Relaxed structures from a DFT study of Mo on Se's site in free-standing monolayer 2H-WSe2

They can include metastable forms and reference structures, such as a clean host or a free molecule. Learned potentials proposed many of the starting structures, and made any amorphous part.

A slab (MoSe71W36, charge +2), relaxed in r2SCAN+rVV10:
108
Lattice="19.7951 0 0 -9.8975 17.143 0 0 0 19" pbc="T T F"
Se 0 1.918 7.687
Se 3.38 1.846 7.813
Se 16.416 1.846 7.812
Se 6.622 1.901 7.925
Se 9.898 1.904 7.94
Se 13.174 1.901 7.924
Se -1.646 4.829 7.85
Se 1.647 4.83 7.851
Se 4.961 4.776 7.918
Se 8.255 4.772 7.947
Se 11.541 4.772 7.947
Se 14.836 4.776 7.917
Se 0.001 7.656 7.945
Se -8.276 16.209 7.937
Se -4.92 16.155 7.92
Se -1.64 16.175 7.944
Se 1.64 16.175 7.943
Se 4.921 16.154 7.919
Se 8.277 16.208 7.936
Se -3.312 7.624 7.961
Se 3.314 7.625 7.961
Se 6.605 7.635 7.965
Se 9.898 7.635 7.968
Se 13.191 7.635 7.965
Se -4.959 10.481 7.977
Se -1.655 10.474 7.973
Se 1.656 10.474 7.973
Se 4.96 10.481 7.977
Se 8.253 10.488 7.98
Se 11.543 10.488 7.98
Se -6.613 13.338 7.968
Se -3.298 13.317 7.964
Se 0 13.319 7.964
Se 3.299 13.316 7.964
Se 6.614 13.338 7.968
Se 9.898 13.342 7.969
W 1.659 2.832 9.386
W 18.136 2.831 9.385
W -6.589 17.134 9.547
W 6.59 17.134 9.546
W 9.898 0 9.61
W 0 0.2 9.576
W 4.937 2.859 9.558
W 8.25 2.86 9.605
W 11.546 2.86 9.605
W 14.86 2.859 9.557
W 0.001 5.718 9.569
W 3.292 5.68 9.586
W 6.597 5.713 9.612
W 9.898 5.722 9.622
W 13.199 5.713 9.611
W 16.505 5.679 9.585
W -1.65 8.558 9.63
W 1.651 8.558 9.63
W 4.954 8.57 9.638
W 8.251 8.578 9.641
W 11.545 8.578 9.641
W 14.843 8.57 9.637
W -6.604 11.44 9.645
W -3.304 11.422 9.641
W 0 11.419 9.638
W 3.305 11.422 9.641
W 6.605 11.44 9.645
W 9.898 11.447 9.648
W -8.263 14.32 9.624
W -4.951 14.286 9.621
W -1.649 14.28 9.625
W 1.65 14.28 9.625
W 4.951 14.286 9.62
W 8.264 14.32 9.624
W -3.298 17.139 9.594
W 3.299 17.139 9.594
Se 3.231 1.893 11.175
Se 6.574 1.909 11.249
Se 13.222 1.908 11.248
Se 16.565 1.893 11.174
Mo 0.001 2.458 11.18
Se 1.596 4.678 11.25
Se -8.274 16.303 11.244
Se 8.274 16.302 11.244
Se 9.898 1.906 11.275
Se -1.593 4.675 11.25
Se 4.941 4.736 11.255
Se 14.855 4.735 11.255
Se 8.246 4.757 11.28
Se 11.551 4.757 11.279
Se -3.296 7.576 11.281
Se 0 7.597 11.284
Se 3.297 7.577 11.282
Se 6.6 7.608 11.298
Se 9.898 7.617 11.304
Se 13.197 7.607 11.298
Se -4.954 10.475 11.309
Se -1.652 10.463 11.303
Se 1.653 10.463 11.303
Se 4.955 10.476 11.309
Se 8.251 10.485 11.313
Se 11.546 10.485 11.312
Se -3.302 13.338 11.296
Se 0.001 13.333 11.296
Se 3.303 13.338 11.296
Se -6.611 13.367 11.296
Se 6.612 13.367 11.296
Se 9.898 13.372 11.305
Se -4.958 16.207 11.256
Se -1.653 16.198 11.277
Se 1.655 16.198 11.276
Se 4.958 16.207 11.255

A slab (MoSe71W36, charge +2), relaxed in r2SCAN+rVV10:
108
Lattice="19.7951 0 0 -9.8975 17.143 0 0 0 19" pbc="T T F"
Se 0 1.904 7.692
Se 3.339 1.874 7.889
Se 16.46 1.877 7.892
Se -1.644 4.805 7.893
Se 1.644 4.812 7.888
Se 4.956 4.764 7.944
Se 14.842 4.764 7.947
Se -0.001 7.672 7.929
Se 9.899 13.326 7.945
Se -8.205 16.171 7.892
Se -4.903 16.163 7.931
Se 4.902 16.163 7.928
Se 8.203 16.17 7.889
Se 6.612 1.907 7.955
Se 9.898 1.908 7.968
Se 13.185 1.907 7.955
Se 8.253 4.763 7.968
Se 11.545 4.764 7.969
Se -3.308 7.627 7.957
Se 3.308 7.629 7.953
Se 6.603 7.62 7.967
Se 9.899 7.618 7.971
Se 13.194 7.619 7.969
Se -4.952 10.473 7.969
Se -1.654 10.486 7.964
Se 1.653 10.486 7.963
Se 4.952 10.474 7.966
Se 8.25 10.471 7.967
Se 11.548 10.471 7.969
Se -6.595 13.32 7.957
Se -3.292 13.324 7.965
Se -0.001 13.333 7.966
Se 3.291 13.324 7.962
Se 6.594 13.319 7.953
Se -1.639 16.188 7.964
Se 1.638 16.188 7.963
W -0.002 0.084 9.488
W -1.572 2.811 9.492
W 1.579 2.817 9.483
W 6.6 -0.001 9.621
W 9.898 0.004 9.635
W 13.195 -0.001 9.62
W 4.934 2.855 9.598
W 8.247 2.858 9.633
W 11.549 2.858 9.634
W 14.862 2.854 9.6
W -3.289 5.7 9.601
W 0 5.746 9.559
W 3.292 5.702 9.597
W 6.594 5.71 9.628
W 9.898 5.715 9.638
W 13.203 5.71 9.63
W -1.65 8.572 9.621
W 1.651 8.572 9.619
W 4.95 8.569 9.632
W 8.25 8.569 9.638
W 11.546 8.569 9.639
W 14.846 8.568 9.635
W -3.304 11.425 9.636
W 0 11.428 9.633
W 3.304 11.425 9.633
W 6.601 11.428 9.632
W 9.898 11.434 9.629
W 13.195 11.428 9.635
W -8.255 14.3 9.6
W -4.948 14.284 9.621
W -1.649 14.285 9.634
W 1.649 14.284 9.633
W 4.948 14.283 9.618
W 8.254 14.298 9.597
W -6.571 17.126 9.56
W 6.571 17.126 9.558
Mo 0.016 1.903 11.188
Se 3.228 1.885 11.224
Se 16.568 1.882 11.224
Se -1.594 4.708 11.226
Se 1.598 4.711 11.221
Se -8.267 16.263 11.226
Se 8.265 16.259 11.221
Se 6.575 1.907 11.283
Se 9.898 1.908 11.302
Se 13.22 1.905 11.284
Se 14.867 4.749 11.28
Se 4.929 4.751 11.277
Se 8.242 4.761 11.3
Se 11.554 4.761 11.301
Se -3.289 7.596 11.285
Se 0.001 7.613 11.273
Se 3.291 7.597 11.282
Se 6.596 7.613 11.3
Se 9.898 7.618 11.308
Se 13.2 7.613 11.302
Se -4.952 10.473 11.304
Se -1.651 10.471 11.298
Se 1.652 10.471 11.296
Se 4.952 10.473 11.301
Se 8.251 10.481 11.3
Se 11.544 10.481 11.301
Se -3.304 13.334 11.298
Se 0 13.332 11.301
Se 3.304 13.333 11.296
Se -6.613 13.352 11.285
Se 6.612 13.351 11.282
Se 9.896 13.355 11.278
Se -4.953 16.193 11.275
Se -1.653 16.194 11.297
Se 1.653 16.193 11.297
Se 4.954 16.192 11.272

A slab (MoSe71W36, charge +2, net moment 2 μB), relaxed in r2SCAN+rVV10:
108
Lattice="19.7951 0 0 -9.8975 17.143 0 0 0 19" pbc="T T F"
Se 0.01 1.899 7.679
Se 3.352 1.879 7.835
Se 1.645 4.826 7.834
Se -8.201 16.158 7.836
Se 8.19 16.162 7.834
Se 6.608 1.918 7.948
Se 16.519 1.923 7.911
Se -1.654 4.732 7.911
Se 4.963 4.764 7.925
Se -0.008 7.644 7.923
Se 3.306 7.626 7.939
Se 1.65 10.485 7.947
Se -6.606 13.318 7.948
Se 3.291 13.328 7.947
Se 6.595 13.323 7.939
Se 9.903 13.32 7.925
Se -4.908 16.167 7.912
Se 4.923 16.185 7.923
Se 9.906 1.911 7.968
Se 13.202 1.913 7.953
Se 8.255 4.763 7.965
Se 11.551 4.765 7.972
Se 14.848 4.761 7.955
Se -3.304 7.61 7.954
Se 6.605 7.621 7.961
Se 9.905 7.615 7.973
Se 13.196 7.613 7.972
Se -4.951 10.465 7.968
Se -1.658 10.477 7.955
Se 4.954 10.473 7.956
Se 8.25 10.469 7.961
Se 11.549 10.469 7.965
Se -3.296 13.325 7.953
Se 0 13.333 7.956
Se -1.641 16.192 7.953
Se 1.644 16.197 7.954
W 0.008 0.056 9.393
W 1.606 2.821 9.393
W 16.5 0.014 9.547
W -1.494 2.766 9.539
W -0.011 5.703 9.547
W -6.588 17.136 9.53
W 6.593 0.005 9.606
W 9.897 0.001 9.627
W 13.204 0.004 9.613
W 4.911 2.858 9.579
W 8.246 2.859 9.631
W 11.561 2.861 9.635
W 14.875 2.852 9.608
W -3.281 5.691 9.608
W 3.291 5.687 9.572
W 6.593 5.711 9.622
W 9.898 5.711 9.64
W 13.208 5.707 9.637
W -1.65 8.563 9.613
W 1.647 8.57 9.602
W 4.946 8.565 9.621
W 8.252 8.569 9.634
W 11.55 8.573 9.64
W 14.85 8.557 9.635
W -3.301 11.428 9.627
W -0.003 11.424 9.62
W 3.303 11.426 9.619
W 6.602 11.433 9.621
W 9.897 11.435 9.621
W 13.194 11.429 9.631
W -4.956 14.287 9.606
W -1.651 14.286 9.621
W 1.652 14.29 9.62
W 4.948 14.288 9.602
W 8.267 14.306 9.572
W 11.526 14.318 9.579
Se 3.178 1.871 11.229
Se 16.611 1.895 11.229
Se -1.584 4.666 11.229
Se 1.587 4.669 11.179
Se -8.28 16.313 11.23
Se 8.296 16.29 11.179
Mo 0.436 1.654 11.321
Se 6.558 1.912 11.269
Se 9.901 1.905 11.296
Se 13.231 1.901 11.287
Se 4.919 4.748 11.262
Se 14.878 4.743 11.287
Se 8.236 4.759 11.3
Se 11.556 4.76 11.306
Se -3.279 7.59 11.287
Se 0.004 7.586 11.252
Se 3.281 7.583 11.262
Se 6.591 7.615 11.293
Se 9.899 7.618 11.307
Se 13.203 7.612 11.306
Se -4.947 10.473 11.296
Se -1.649 10.465 11.288
Se 1.65 10.467 11.282
Se 4.95 10.475 11.287
Se 8.247 10.484 11.293
Se 11.543 10.487 11.3
Se -3.309 13.34 11.285
Se 0.002 13.332 11.286
Se 3.307 13.336 11.282
Se -6.626 13.364 11.269
Se 6.62 13.366 11.262
Se 9.894 13.366 11.262
Se -4.966 16.2 11.251
Se -1.661 16.195 11.285
Se 1.659 16.195 11.287
Se 4.979 16.203 11.252

A slab (MoSe71W36, charge +2), relaxed in r2SCAN+rVV10:
108
Lattice="19.7951 0 0 -9.8975 17.143 0 0 0 19" pbc="T T F"
Se 3.383 1.869 7.775
Se 16.415 1.869 7.777
Se -1.66 4.849 7.777
Se 1.661 4.851 7.775
Se -8.177 16.137 7.777
Se 8.177 16.137 7.777
Se 6.633 1.903 7.866
Se 9.898 1.9 7.881
Se 13.164 1.903 7.866
Se 4.971 4.774 7.864
Se 8.259 4.763 7.871
Se 11.538 4.763 7.871
Se 14.826 4.773 7.865
Se -3.315 7.647 7.867
Se 3.316 7.648 7.866
Se 6.606 7.626 7.872
Se 9.898 7.619 7.874
Se 13.191 7.626 7.871
Se 0 7.653 7.883
Se -4.945 10.478 7.881
Se -1.649 10.486 7.885
Se 1.65 10.486 7.885
Se 4.946 10.478 7.881
Se 8.245 10.466 7.872
Se 11.551 10.466 7.872
Se -6.581 13.304 7.867
Se -3.29 13.328 7.885
Se 0 13.333 7.892
Se 3.291 13.328 7.885
Se 6.582 13.304 7.867
Se 9.898 13.309 7.865
Se -4.918 16.173 7.883
Se -1.64 16.185 7.885
Se 1.641 16.185 7.885
Se 4.919 16.173 7.883
Se 0.001 1.905 8.028
W 1.865 2.981 9.423
W 17.933 2.979 9.426
W 9.898 16.897 9.427
W 3.298 0.001 9.511
W 6.611 0.007 9.546
W 13.185 0.007 9.546
W 16.498 0 9.511
W 4.971 2.849 9.518
W 14.825 2.849 9.519
W 8.257 2.861 9.545
W 11.54 2.861 9.545
W -3.303 5.736 9.519
W 0.001 5.711 9.511
W 3.305 5.736 9.518
W 6.611 5.721 9.536
W 9.898 5.717 9.543
W 13.185 5.721 9.536
W -1.662 8.578 9.546
W 1.663 8.578 9.546
W 4.957 8.576 9.545
W 8.251 8.57 9.543
W 11.545 8.57 9.543
W 14.839 8.575 9.545
W 6.599 11.419 9.545
W 9.898 11.414 9.536
W 13.197 11.419 9.545
W -8.231 14.27 9.519
W -4.948 14.271 9.546
W 4.949 14.271 9.546
W 8.231 14.27 9.519
W 9.898 0 9.555
W -3.3 11.428 9.555
W 0 11.428 9.558
W 3.3 11.428 9.555
W -1.649 14.285 9.558
W 1.65 14.285 9.557
Mo 0.004 1.907 10.662
Se 3.302 1.899 11.19
Se 6.604 1.913 11.21
Se 9.898 1.909 11.218
Se 13.192 1.912 11.21
Se 16.494 1.899 11.19
Se -1.646 4.766 11.191
Se 1.647 4.766 11.19
Se 4.958 4.766 11.183
Se 8.252 4.767 11.211
Se 11.545 4.767 11.211
Se 14.839 4.766 11.183
Se -3.309 7.619 11.21
Se 0.001 7.614 11.193
Se 3.31 7.619 11.21
Se 6.605 7.618 11.211
Se 9.898 7.619 11.212
Se 13.191 7.618 11.211
Se -4.952 10.473 11.218
Se -1.651 10.474 11.223
Se 1.652 10.474 11.223
Se 4.953 10.473 11.218
Se 8.252 10.47 11.211
Se 11.544 10.47 11.212
Se -6.602 13.324 11.21
Se -3.301 13.332 11.223
Se 0 13.333 11.225
Se 3.302 13.332 11.223
Se 6.603 13.324 11.21
Se 9.898 13.324 11.184
Se -8.242 16.191 11.191
Se -4.952 16.192 11.193
Se -1.65 16.193 11.223
Se 1.65 16.193 11.223
Se 4.952 16.192 11.193
Se 8.242 16.191 11.19

A slab (MoSe71W36, charge +2, net moment 4 μB), relaxed in r2SCAN+rVV10:
108
Lattice="19.7951 0 0 -9.8975 17.143 0 0 0 19" pbc="T T F"
Se -0.006 1.902 7.644
Se 3.341 1.879 7.774
Se 16.488 1.909 7.803
Se -1.664 4.769 7.808
Se 1.648 4.811 7.774
Se -0.008 7.651 7.834
Se -8.248 16.175 7.808
Se -4.925 16.168 7.833
Se 8.247 16.182 7.802
Se 6.606 1.91 7.868
Se 9.899 1.909 7.884
Se 13.195 1.913 7.87
Se 4.95 4.763 7.852
Se 8.247 4.765 7.886
Se 11.542 4.762 7.884
Se 14.834 4.764 7.861
Se -3.309 7.623 7.854
Se 3.307 7.622 7.869
Se 6.6 7.617 7.886
Se 9.892 7.616 7.89
Se 13.189 7.62 7.881
Se -4.956 10.472 7.875
Se -1.652 10.485 7.865
Se 1.657 10.483 7.867
Se 4.953 10.475 7.884
Se 8.245 10.472 7.884
Se 11.543 10.47 7.881
Se -6.6 13.323 7.854
Se -3.293 13.326 7.865
Se 0.004 13.335 7.872
Se 3.302 13.333 7.871
Se 6.605 13.328 7.871
Se 9.893 13.322 7.861
Se -1.64 16.194 7.867
Se 1.651 16.193 7.871
Se 4.942 16.187 7.86
W 1.588 2.822 9.348
W -0.009 0.101 9.414
W -1.567 2.799 9.414
W 9.902 -0.001 9.543
W 13.2 0.008 9.533
W 16.528 0.019 9.483
W 4.92 2.856 9.506
W 8.243 2.859 9.548
W 14.876 2.853 9.518
W -0.006 5.718 9.465
W 3.283 5.689 9.507
W 6.583 5.705 9.546
W 13.196 5.713 9.544
W 16.496 5.709 9.509
W -4.944 8.564 9.541
W -1.656 8.57 9.521
W 1.641 8.569 9.524
W 4.948 8.566 9.549
W -6.603 11.436 9.541
W -3.303 11.426 9.536
W 0.004 11.426 9.535
W 3.3 11.433 9.543
W 9.896 11.43 9.545
W -4.953 14.282 9.521
W -1.65 14.29 9.535
W 1.654 14.289 9.54
W 4.957 14.285 9.533
W 8.259 14.314 9.518
W 11.543 14.289 9.509
W -6.597 17.135 9.465
W -3.306 17.136 9.524
W 11.553 2.858 9.55
W 9.896 5.712 9.557
W 8.245 8.572 9.557
W 11.542 8.569 9.554
W 6.602 11.433 9.551
Se 3.186 1.873 11.128
Se -1.604 4.685 11.126
Se 1.565 4.679 11.128
Se -8.291 16.269 11.126
Se 6.563 1.901 11.19
Se 9.896 1.902 11.213
Se 13.229 1.908 11.201
Se 16.604 1.902 11.152
Se 4.915 4.742 11.193
Se 8.236 4.759 11.218
Se 11.554 4.759 11.22
Se 14.867 4.752 11.191
Se -3.286 7.598 11.196
Se -0.009 7.597 11.172
Se 3.278 7.59 11.19
Se 6.589 7.61 11.218
Se 9.894 7.617 11.225
Se 13.202 7.617 11.214
Se -4.951 10.475 11.205
Se -1.65 10.471 11.198
Se 1.649 10.468 11.203
Se 4.946 10.476 11.214
Se 8.248 10.484 11.221
Se 11.548 10.482 11.214
Se -3.304 13.336 11.197
Se 0 13.333 11.202
Se 3.307 13.342 11.208
Se -6.61 13.355 11.196
Se 6.617 13.36 11.202
Se 9.899 13.357 11.192
Se -4.972 16.193 11.172
Se -1.657 16.194 11.203
Se 1.661 16.193 11.208
Se 4.983 16.211 11.175
Se 8.299 16.287 11.152
Mo 0.242 2.037 11.356

A slab (MoSe71W36, net moment 2 μB), relaxed in r2SCAN+rVV10:
108
Lattice="19.7951 0 0 -9.8975 17.143 0 0 0 19" pbc="T T F"
Se 0.008 1.9 7.672
Se 3.313 1.897 7.832
Se 16.465 1.88 7.811
Se -1.644 4.801 7.811
Se 1.662 4.79 7.819
Se -8.236 16.182 7.832
Se 8.231 16.166 7.819
Se 6.598 1.91 7.905
Se 9.897 1.909 7.917
Se 13.193 1.91 7.9
Se 4.959 4.762 7.887
Se 8.255 4.761 7.919
Se 11.551 4.761 7.921
Se 14.849 4.76 7.892
Se -3.306 7.62 7.899
Se 3.31 7.625 7.887
Se 6.606 7.617 7.912
Se 9.904 7.615 7.923
Se 13.199 7.616 7.92
Se 0.003 7.657 7.861
Se -4.953 10.475 7.916
Se -1.656 10.486 7.901
Se 1.651 10.487 7.895
Se 4.954 10.473 7.904
Se 8.253 10.47 7.912
Se 11.551 10.47 7.918
Se -6.603 13.33 7.904
Se -3.301 13.332 7.907
Se -0.005 13.337 7.904
Se 3.291 13.327 7.895
Se 6.598 13.321 7.887
Se 9.902 13.323 7.886
Se -4.935 16.182 7.881
Se -1.649 16.194 7.908
Se 1.638 16.192 7.902
Se 4.918 16.17 7.862
W -0.017 0.081 9.431
W -1.574 2.815 9.392
W 1.57 2.831 9.429
W 3.29 0.004 9.51
W 14.879 2.847 9.538
W 4.92 2.858 9.544
W -3.275 5.692 9.537
W 0.014 5.727 9.488
W 3.294 5.703 9.531
W 1.652 8.573 9.547
W 4.949 14.283 9.548
W 8.255 14.295 9.532
W 11.532 14.309 9.543
W 6.596 17.124 9.489
W 6.589 0.002 9.564
W 9.895 0.001 9.576
W 8.242 2.855 9.581
W 11.555 2.853 9.58
W 6.595 5.71 9.573
W 9.902 5.711 9.588
W 13.211 5.706 9.578
W -4.942 8.566 9.579
W -1.645 8.57 9.552
W 4.948 8.569 9.568
W 8.251 8.569 9.583
W 11.552 8.568 9.588
W -6.6 11.434 9.58
W -3.301 11.43 9.575
W 0 11.43 9.566
W 3.301 11.428 9.565
W 6.601 11.43 9.568
W 9.899 11.433 9.573
W -4.955 14.292 9.563
W -1.653 14.288 9.572
W 1.649 14.286 9.566
W 3.303 17.139 9.554
Se 16.619 1.87 11.149
Se -1.56 4.675 11.148
Se 3.182 1.901 11.167
Se 6.56 1.907 11.227
Se 9.898 1.903 11.244
Se 13.237 1.899 11.221
Se 1.599 4.695 11.153
Se 14.887 4.739 11.218
Se 4.922 4.752 11.217
Se 8.241 4.759 11.246
Se 11.562 4.755 11.247
Se -3.275 7.588 11.22
Se 0.007 7.6 11.196
Se 3.286 7.597 11.214
Se 6.591 7.615 11.24
Se 13.21 7.61 11.247
Se -4.947 10.477 11.243
Se -1.647 10.468 11.23
Se 1.651 10.469 11.225
Se 4.949 10.476 11.232
Se 8.248 10.484 11.239
Se 11.546 10.484 11.245
Se -3.308 13.34 11.235
Se 0 13.333 11.233
Se 3.306 13.336 11.225
Se -6.619 13.364 11.226
Se 6.611 13.355 11.214
Se 9.893 13.36 11.217
Se -4.978 16.207 11.212
Se -1.66 16.195 11.236
Se 1.658 16.192 11.23
Se 4.97 16.194 11.197
Se -8.304 16.291 11.166
Se 8.282 16.266 11.154
Mo -0.105 1.972 11.328
Se 9.899 7.618 11.252

A slab (MoSe71W36, net moment 4 μB), relaxed in r2SCAN+rVV10:
108
Lattice="19.7951 0 0 -9.8975 17.143 0 0 0 19" pbc="T T F"
Se -0.012 1.909 7.606
Se 3.314 1.906 7.698
Se 16.458 1.891 7.687
Se 1.654 4.747 7.722
Se -1.658 4.803 7.684
Se -8.239 16.174 7.696
Se -4.931 16.18 7.748
Se 8.261 16.192 7.723
Se 6.602 1.908 7.768
Se 9.896 1.907 7.782
Se 13.188 1.908 7.769
Se 4.949 4.763 7.771
Se 8.246 4.764 7.787
Se 11.539 4.764 7.784
Se 14.833 4.768 7.753
Se -3.307 7.625 7.767
Se 0.006 7.632 7.754
Se 3.303 7.612 7.776
Se 6.597 7.619 7.793
Se 9.893 7.621 7.793
Se 13.19 7.623 7.783
Se -4.952 10.476 7.781
Se -1.648 10.478 7.774
Se 1.656 10.476 7.781
Se 4.953 10.473 7.793
Se 8.247 10.476 7.792
Se 11.544 10.475 7.786
Se -6.599 13.326 7.767
Se -3.293 13.327 7.771
Se 0.005 13.331 7.779
Se 3.303 13.328 7.782
Se 6.606 13.332 7.777
Se 9.896 13.33 7.769
Se -1.641 16.188 7.772
Se 1.65 16.189 7.776
Se 4.941 16.179 7.755
W 0.054 0.079 9.324
W 1.6 2.771 9.324
W -1.637 2.855 9.29
W 3.283 0.007 9.376
W 6.598 0 9.427
W 9.9 -0.001 9.443
W 13.205 0.001 9.431
W 16.508 0.016 9.383
W 4.927 2.847 9.417
W 8.241 2.855 9.446
W 11.549 2.857 9.445
W 14.861 2.863 9.409
W -0.01 5.696 9.381
W 3.285 5.693 9.423
W 6.592 5.708 9.45
W 13.197 5.714 9.44
W 16.498 5.699 9.407
W -4.948 8.57 9.444
W -1.647 8.565 9.429
W 1.651 8.561 9.436
W -6.6 11.434 9.445
W -3.298 11.427 9.442
W 0.002 11.424 9.443
W 9.899 11.436 9.449
W -8.251 14.308 9.416
W -4.949 14.285 9.426
W -1.649 14.285 9.439
W 1.654 14.286 9.444
W 4.958 14.29 9.437
W 8.26 14.306 9.423
W 9.894 5.713 9.455
W 4.942 8.563 9.455
W 8.245 8.572 9.459
W 11.546 8.573 9.454
W 3.302 11.427 9.451
W 6.602 11.437 9.455
Se 3.211 1.883 11.049
Se 16.584 1.907 11.041
Se -1.608 4.688 11.041
Se 1.588 4.651 11.036
Se 8.315 16.296 11.038
Se 6.571 1.9 11.095
Se 9.897 1.902 11.109
Se 13.225 1.908 11.092
Se 4.923 4.742 11.096
Se 8.24 4.755 11.116
Se 11.553 4.759 11.112
Se 14.862 4.753 11.087
Se -3.288 7.594 11.09
Se -0.001 7.583 11.078
Se 3.282 7.587 11.105
Se 6.591 7.611 11.12
Se 9.897 7.619 11.121
Se 13.202 7.615 11.111
Se -4.947 10.477 11.108
Se -1.648 10.464 11.103
Se 1.648 10.465 11.108
Se 4.949 10.475 11.117
Se 8.25 10.485 11.119
Se 11.549 10.485 11.116
Se -3.304 13.337 11.101
Se 0.001 13.332 11.106
Se 3.308 13.339 11.109
Se -6.608 13.358 11.094
Se 6.618 13.363 11.105
Se 9.903 13.362 11.095
Se -4.973 16.204 11.069
Se -1.656 16.192 11.101
Se 1.66 16.195 11.104
Se 4.98 16.209 11.08
Se -8.272 16.273 11.051
Mo -0.203 1.997 11.394

A slab (MoSe71W36, charge +1, net moment 1 μB), relaxed in r2SCAN+rVV10:
108
Lattice="19.7951 0 0 -9.8975 17.143 0 0 0 19" pbc="T T F"
Se 0.001 1.905 7.688
Se 3.35 1.86 7.847
Se 16.446 1.859 7.846
Se -1.655 4.817 7.84
Se 1.657 4.816 7.841
Se 6.609 1.901 7.947
Se 13.187 1.901 7.947
Se 4.957 4.763 7.935
Se 14.839 4.763 7.935
Se 0.001 7.663 7.916
Se -8.269 16.193 7.917
Se -4.929 16.162 7.93
Se 4.93 16.162 7.93
Se 8.269 16.192 7.917
Se 9.898 1.902 7.965
Se 8.252 4.76 7.969
Se 11.544 4.76 7.969
Se -3.314 7.617 7.954
Se 3.315 7.617 7.954
Se 6.604 7.619 7.974
Se 9.898 7.618 7.98
Se 13.192 7.618 7.974
Se -4.958 10.473 7.975
Se -1.657 10.48 7.961
Se 1.658 10.48 7.961
Se 4.959 10.473 7.975
Se 8.252 10.473 7.981
Se 11.544 10.473 7.981
Se -6.61 13.33 7.965
Se -3.3 13.321 7.964
Se 0 13.327 7.964
Se 3.3 13.321 7.964
Se 6.611 13.33 7.965
Se 9.898 13.326 7.961
Se -1.643 16.182 7.958
Se 1.644 16.182 7.958
W -1.591 2.836 9.4
W 1.59 2.836 9.402
W 0 0.157 9.546
W 0.001 5.721 9.531
W 4.923 2.852 9.58
W 8.243 2.851 9.629
W 11.553 2.851 9.629
W 14.874 2.852 9.579
W 3.282 5.678 9.585
W 6.591 5.705 9.628
W 9.898 5.71 9.641
W 13.205 5.705 9.628
W 16.515 5.678 9.585
W -1.65 8.561 9.611
W 1.651 8.561 9.611
W 4.95 8.563 9.636
W 8.249 8.567 9.647
W 11.547 8.567 9.647
W 14.846 8.563 9.636
W -3.303 11.422 9.634
W 0.001 11.42 9.628
W 3.304 11.422 9.634
W 6.604 11.432 9.642
W 9.898 11.433 9.643
W 13.191 11.432 9.642
W -4.954 14.283 9.621
W -1.651 14.28 9.629
W 1.652 14.28 9.628
W 4.955 14.283 9.621
W 8.268 14.307 9.615
W 11.528 14.307 9.615
W -6.607 17.127 9.555
W -3.306 17.137 9.61
W 0.001 17.139 9.627
W 3.307 17.137 9.61
W 6.608 17.127 9.555
Se 3.185 1.889 11.183
Se 16.612 1.889 11.183
Se -1.561 4.671 11.226
Se 1.562 4.671 11.226
Se -8.294 16.285 11.238
Se 8.294 16.285 11.237
Se 6.56 1.901 11.269
Se 9.898 1.899 11.294
Se 13.236 1.901 11.269
Mo -0.003 2.344 11.31
Se 4.92 4.735 11.267
Se 14.876 4.734 11.266
Se 8.239 4.752 11.298
Se 11.557 4.752 11.298
Se -3.283 7.577 11.273
Se 0 7.592 11.253
Se 3.284 7.577 11.273
Se 6.592 7.605 11.304
Se 9.898 7.612 11.312
Se 13.205 7.605 11.304
Se -4.95 10.471 11.303
Se -1.649 10.46 11.29
Se 1.65 10.46 11.29
Se 4.951 10.471 11.303
Se 8.249 10.479 11.311
Se 11.547 10.479 11.311
Se -3.306 13.333 11.294
Se 0.001 13.327 11.294
Se 3.307 13.333 11.294
Se -6.616 13.36 11.291
Se 6.616 13.36 11.29
Se 9.898 13.358 11.295
Se -4.973 16.201 11.262
Se -1.658 16.191 11.288
Se 1.659 16.191 11.288
Se 4.974 16.201 11.261
